Relaxed structures: Y5CuGa4

Films of Y5CuGa4 with (101) faces were cut to different thicknesses. Each has the bulk's composition, and bare surfaces. Indices refer to the conventional cell of the ordered crystal (P4/mmm). On the cubic axes of the simpler crystal in which Cu and Ga aren't told apart, (101) is of the type {510}. The in-plane lattice was held at the bulk's, and all atoms relaxed.

The (101) surface of Y5CuGa4 (P4/mmm), 3.4 Å film, relaxed in r2SCAN:
10
Lattice="18.3911 0 0 0 3.5168 0 0 0 15.7615" pbc="T T F"
Y 14.113 0 6.46
Y 10.506 0 7.127
Ga 1.633 1.758 7.453
Ga 4.451 1.758 7.602
Y 17.717 0 7.881
Cu 8.522 1.758 7.881
Ga 12.593 1.758 8.159
Ga 15.411 1.758 8.308
Y 6.538 0 8.635
Y 2.931 0 9.301

The (101) surface of Y5CuGa4 (P4/mmm), 3.4 Å film, relaxed in PBEsol:
10
Lattice="18.1654 0 0 0 3.4775 0 0 0 15.7615" pbc="T T F"
Y 13.913 0 6.565
Y 10.349 0 7.04
Ga 1.631 1.739 7.35
Ga 4.474 1.739 7.532
Y 17.5 0 7.881
Cu 8.417 1.739 7.881
Ga 12.36 1.739 8.23
Ga 15.204 1.739 8.411
Y 6.486 0 8.721
Y 2.921 0 9.196

The (101) surface of Y5CuGa4 (P4/mmm), 6.8 Å film, relaxed in r2SCAN:
20
Lattice="18.3911 0 0 0 3.5168 0 0 0 19.1746" pbc="T T F"
Ga 1.524 1.758 6.646
Y 10.264 0 6.945
Ga 4.531 1.758 6.907
Y 13.829 0 7.337
Y 17.802 0 7.873
Y 6.616 0 8.385
Y 2.89 0 8.586
Cu 8.947 1.758 8.59
Ga 11.643 1.758 8.883
Ga 15.559 1.758 9.049
Ga 0.811 1.758 10.125
Ga 4.727 1.758 10.292
Y 13.48 0 10.588
Cu 7.422 1.758 10.585
Y 9.753 0 10.79
Y 16.959 0 11.302
Y 2.541 0 11.838
Y 6.105 0 12.23
Ga 11.839 1.758 12.267
Ga 14.846 1.758 12.529

The (101) surface of Y5CuGa4 (P4/mmm), 6.8 Å film, relaxed in PBEsol:
20
Lattice="18.1654 0 0 0 3.4775 0 0 0 19.1746" pbc="T T F"
Ga 1.485 1.739 6.62
Ga 4.497 1.739 6.886
Y 10.173 0 6.952
Y 13.695 0 7.41
Y 17.55 0 7.858
Y 6.524 0 8.43
Y 2.858 0 8.533
Cu 8.843 1.739 8.59
Ga 11.536 1.739 8.885
Ga 15.383 1.739 9.144
Ga 0.786 1.739 10.031
Ga 4.633 1.739 10.29
Y 13.311 0 10.641
Cu 7.325 1.739 10.584
Y 9.645 0 10.745
Y 16.784 0 11.317
Y 2.474 0 11.764
Y 5.996 0 12.223
Ga 11.672 1.739 12.289
Ga 14.684 1.739 12.555

The (101) surface of Y5CuGa4 (P4/mmm), 10.2 Å film, relaxed in r2SCAN:
30
Lattice="18.3911 0 0 0 3.5168 0 0 0 22.5877" pbc="T T F"
Ga 1.151 1.758 6.445
Y 10.293 0 6.88
Ga 4.839 1.758 7.117
Y 13.868 0 7.394
Y 17.513 0 7.626
Y 2.766 0 8.228
Cu 8.919 1.758 8.518
Ga 11.876 1.758 8.74
Y 6.672 0 8.812
Ga 15.508 1.758 9.174
Ga 0.63 1.758 9.653
Ga 4.38 1.758 10.097
Y 9.995 0 10.421
Y 13.468 0 10.898
Y 17.043 0 11.294
Cu 7.848 1.758 11.294
Y 2.228 0 11.69
Y 5.701 0 12.167
Ga 11.316 1.758 12.491
Ga 15.066 1.758 12.935
Ga 0.187 1.758 13.413
Y 9.024 0 13.775
Ga 3.82 1.758 13.847
Cu 6.776 1.758 14.069
Y 12.93 0 14.36
Y 16.574 0 14.962
Y 1.828 0 15.193
Ga 10.856 1.758 15.471
Y 5.403 0 15.707
Ga 14.544 1.758 16.142

The (101) surface of Y5CuGa4 (P4/mmm), 10.2 Å film, relaxed in PBEsol:
30
Lattice="18.1654 0 0 0 3.4775 0 0 0 22.5877" pbc="T T F"
Ga 1.41 1.739 6.498
Y 10.215 0 6.885
Ga 4.642 1.739 7.12
Y 13.783 0 7.383
Y 17.424 0 7.616
Y 2.731 0 8.445
Cu 8.711 1.739 8.451
Ga 11.774 1.739 8.713
Y 6.462 0 8.904
Ga 15.428 1.739 9.14
Ga 0.602 1.739 9.732
Y 9.823 0 10.312
Ga 4.303 1.739 10.3
Y 13.341 0 10.805
Y 16.834 0 11.294
Cu 7.752 1.739 11.294
Y 2.163 0 11.783
Y 5.68 0 12.275
Ga 11.2 1.739 12.287
Ga 14.901 1.739 12.856
Ga 0.075 1.739 13.448
Y 9.041 0 13.684
Ga 3.73 1.739 13.875
Y 12.772 0 14.143
Cu 6.793 1.739 14.137
Y 16.244 0 14.972
Y 1.72 0 15.205
Ga 10.861 1.739 15.467
Y 5.289 0 15.702
Ga 14.093 1.739 16.09
